Relaxed surfaces of Cd2HgTe3 (Cc)

Miller indices refer to the conventional cell with roughly a = 8.0 Å, b = 13.8 Å, c = 8.0 Å, beta = 109.5°. A slab's termination, or an adsorbate's site, needn't be the most stable one. Unless it was free, the lattice is the bulk crystal's, which may come from another functional.

A (010) slab with O added as an adsorbate (8 Cd, 4 Hg, 1 O and 12 Te atoms), relaxed in r2SCAN+rVV10 with the first 16 atoms held:
25
Lattice="7.9847 0 0 -2.6666 7.5296 0 0 0 25.9085" pbc="T T F"
Te 3.978 2.843 5.704
Te -1.357 6.591 5.699
Hg 3.668 0.229 6.579
Cd 6.348 3.978 6.596
Cd 2.752 3.696 8.066
Cd -2.579 7.468 8.055
Te 2.752 6.518 8.345
Te 0.1 2.751 8.363
Te -1.254 6.54 10.435
Te 4.053 2.779 10.458
Hg -1.27 3.716 10.719
Cd 1.409 7.487 10.662
Cd 2.742 3.723 12.747
Hg -2.603 7.481 12.689
Te 0.079 2.775 12.973
Te 2.72 6.544 12.951
Te -1.082 6.46 14.904
Te 3.933 2.714 15.134
Cd 6.581 3.686 15.319
Cd 1.555 7.406 15.398
Cd 0.15 0.265 16.788
Hg 2.013 3.845 16.827
Te -0.353 2.739 17.739
O 4.392 6.228 17.713
Te 2.49 6.358 17.852

A (010) slab with O added as an adsorbate (8 Cd, 4 Hg, 1 O and 12 Te atoms), relaxed in r2SCAN+rVV10 with the first 16 atoms held:
25
Lattice="7.9847 0 0 -2.6666 7.5296 0 0 0 25.9085" pbc="T T F"
Te 3.978 2.843 5.704
Te -1.357 6.591 5.699
Hg 3.668 0.229 6.579
Cd 6.348 3.978 6.596
Cd 2.752 3.696 8.066
Cd -2.579 7.468 8.055
Te 2.752 6.518 8.345
Te 0.1 2.751 8.363
Te -1.254 6.54 10.435
Te 4.053 2.779 10.458
Hg -1.27 3.716 10.719
Cd 1.409 7.487 10.662
Cd 2.742 3.723 12.747
Hg -2.603 7.481 12.689
Te 0.079 2.775 12.973
Te 2.72 6.544 12.951
Te 4.497 3.272 15.033
Te -1.312 7.033 15.177
Cd -0.818 4.289 15.317
O 5.252 1.53 15.403
Cd 1.44 7.206 15.473
Cd 7.127 0.756 16.668
Hg 2.531 3.943 16.846
Te 0.041 3.169 17.718
Te 2.659 6.554 17.882

A (010) slab with O added as an adsorbate (8 Cd, 4 Hg, 1 O and 12 Te atoms), relaxed in r2SCAN+rVV10 with the first 16 atoms held:
25
Lattice="7.9847 0 0 -2.6666 7.5296 0 0 0 25.9085" pbc="T T F"
Te 3.978 2.843 5.704
Te -1.357 6.591 5.699
Hg 3.668 0.229 6.579
Cd 6.348 3.978 6.596
Cd 2.752 3.696 8.066
Cd -2.579 7.468 8.055
Te 2.752 6.518 8.345
Te 0.1 2.751 8.363
Te -1.254 6.54 10.435
Te 4.053 2.779 10.458
Hg -1.27 3.716 10.719
Cd 1.409 7.487 10.662
Cd 2.742 3.723 12.747
Hg -2.603 7.481 12.689
Te 0.079 2.775 12.973
Te 2.72 6.544 12.951
Te 4.303 2.642 14.855
Te -1.426 6.453 15.121
Cd 1.198 7.427 15.326
Cd -1.072 3.639 15.431
Hg 2.952 4.133 16.651
Cd 7.324 0.046 16.833
O 1.846 2.305 17.315
Te 2.295 6.465 17.747
Te 0 2.55 17.787

A (010) slab (8 Cd, 4 Hg and 12 Te atoms), relaxed in r2SCAN+rVV10 with the first 16 atoms held:
24
Lattice="7.9847 0 0 -2.6666 7.5296 0 0 0 25.9085" pbc="T T F"
Te 3.978 2.843 5.704
Te -1.357 6.591 5.699
Hg 3.668 0.229 6.579
Cd 6.348 3.978 6.596
Cd 2.752 3.696 8.066
Cd -2.579 7.468 8.055
Te 2.752 6.518 8.345
Te 0.1 2.751 8.363
Te -1.254 6.54 10.435
Te 4.053 2.779 10.458
Hg -1.27 3.716 10.719
Cd 1.409 7.487 10.662
Cd 2.742 3.723 12.747
Hg -2.603 7.481 12.689
Te 0.079 2.775 12.973
Te 2.72 6.544 12.951
Te -1.229 6.513 15.042
Te 4.081 2.759 15.066
Cd 1.42 7.468 15.338
Cd -1.25 3.7 15.353
Cd 7.68 0.209 16.801
Hg 2.318 4.001 16.829
Te -0.029 2.819 17.708
Te 2.643 6.611 17.701

A (010) slab with S added as an adsorbate (8 Cd, 4 Hg, 1 S and 12 Te atoms), relaxed in r2SCAN+rVV10 with the first 16 atoms held:
25
Lattice="7.9847 0 0 -2.6666 7.5296 0 0 0 25.9085" pbc="T T F"
Te 3.978 2.843 5.704
Te -1.357 6.591 5.699
Hg 3.668 0.229 6.579
Cd 6.348 3.978 6.596
Cd 2.752 3.696 8.066
Cd -2.579 7.468 8.055
Te 2.752 6.518 8.345
Te 0.1 2.751 8.363
Te -1.254 6.54 10.435
Te 4.053 2.779 10.458
Hg -1.27 3.716 10.719
Cd 1.409 7.487 10.662
Cd 2.742 3.723 12.747
Hg -2.603 7.481 12.689
Te 0.079 2.775 12.973
Te 2.72 6.544 12.951
Cd 3.889 0.004 15.079
Te -1.387 6.436 15.105
Te 3.906 2.852 15.197
Cd 6.679 3.55 15.36
Hg 2.059 4.247 16.988
Cd 1.456 0.586 17.355
Te 2.524 6.897 17.528
Te -0.134 2.788 17.793
S 0.635 7.474 18.878

A (010) slab with S added as an adsorbate (8 Cd, 4 Hg, 1 S and 12 Te atoms), relaxed in r2SCAN+rVV10 with the first 16 atoms held:
25
Lattice="7.9847 0 0 -2.6666 7.5296 0 0 0 25.9085" pbc="T T F"
Te 3.978 2.843 5.704
Te -1.357 6.591 5.699
Hg 3.668 0.229 6.579
Cd 6.348 3.978 6.596
Cd 2.752 3.696 8.066
Cd -2.579 7.468 8.055
Te 2.752 6.518 8.345
Te 0.1 2.751 8.363
Te -1.254 6.54 10.435
Te 4.053 2.779 10.458
Hg -1.27 3.716 10.719
Cd 1.409 7.487 10.662
Cd 2.742 3.723 12.747
Hg -2.603 7.481 12.689
Te 0.079 2.775 12.973
Te 2.72 6.544 12.951
Te 4.135 2.782 15.023
Te -1.31 6.525 15.065
Cd 1.357 7.469 15.23
Cd -1.186 3.696 15.393
Cd 7.721 0.21 16.979
Hg 2.548 3.757 17.109
Te 0.058 2.892 17.785
Te 2.285 7.467 17.864
S 3.863 5.619 18.255

A (010) slab with S added as an adsorbate (8 Cd, 4 Hg, 1 S and 12 Te atoms), relaxed in r2SCAN+rVV10 with the first 16 atoms held:
25
Lattice="7.9847 0 0 -2.6666 7.5296 0 0 0 25.9085" pbc="T T F"
Te 3.978 2.843 5.704
Te -1.357 6.591 5.699
Hg 3.668 0.229 6.579
Cd 6.348 3.978 6.596
Cd 2.752 3.696 8.066
Cd -2.579 7.468 8.055
Te 2.752 6.518 8.345
Te 0.1 2.751 8.363
Te -1.254 6.54 10.435
Te 4.053 2.779 10.458
Hg -1.27 3.716 10.719
Cd 1.409 7.487 10.662
Cd 2.742 3.723 12.747
Hg -2.603 7.481 12.689
Te 0.079 2.775 12.973
Te 2.72 6.544 12.951
Te -2.066 6.056 15.035
Te 3.968 2.586 15.073
Cd 6.679 3.345 15.362
Cd 1.763 7.364 15.586
S -0.477 6.772 16.724
Hg 2.549 4.104 16.949
Cd 0.06 0.446 17.425
Te 0.023 3.165 17.776
Te 2.999 6.628 18.015

A (010) slab (8 Cd, 4 Hg and 12 Te atoms), relaxed in r2SCAN+rVV10 with the first 16 atoms held:
24
Lattice="7.9847 0 0 -2.6666 7.5296 0 0 0 25.9085" pbc="T T F"
Te 3.978 2.843 5.704
Te -1.357 6.591 5.699
Hg 3.668 0.229 6.579
Cd 6.348 3.978 6.596
Cd 2.752 3.696 8.066
Cd -2.579 7.468 8.055
Te 2.752 6.518 8.345
Te 0.1 2.751 8.363
Te -1.254 6.54 10.435
Te 4.053 2.779 10.458
Hg -1.27 3.716 10.719
Cd 1.409 7.487 10.662
Cd 2.742 3.723 12.747
Hg -2.603 7.481 12.689
Te 0.079 2.775 12.973
Te 2.72 6.544 12.951
Cd 4.023 0.1 15.06
Te -1.35 6.566 15.107
Te 3.814 2.959 15.235
Cd 6.574 3.654 15.246
Cd 1.952 1.217 16.985
Te -0.318 2.622 17.727
Hg 0.766 5.043 17.84
Te 1.701 7.505 17.967
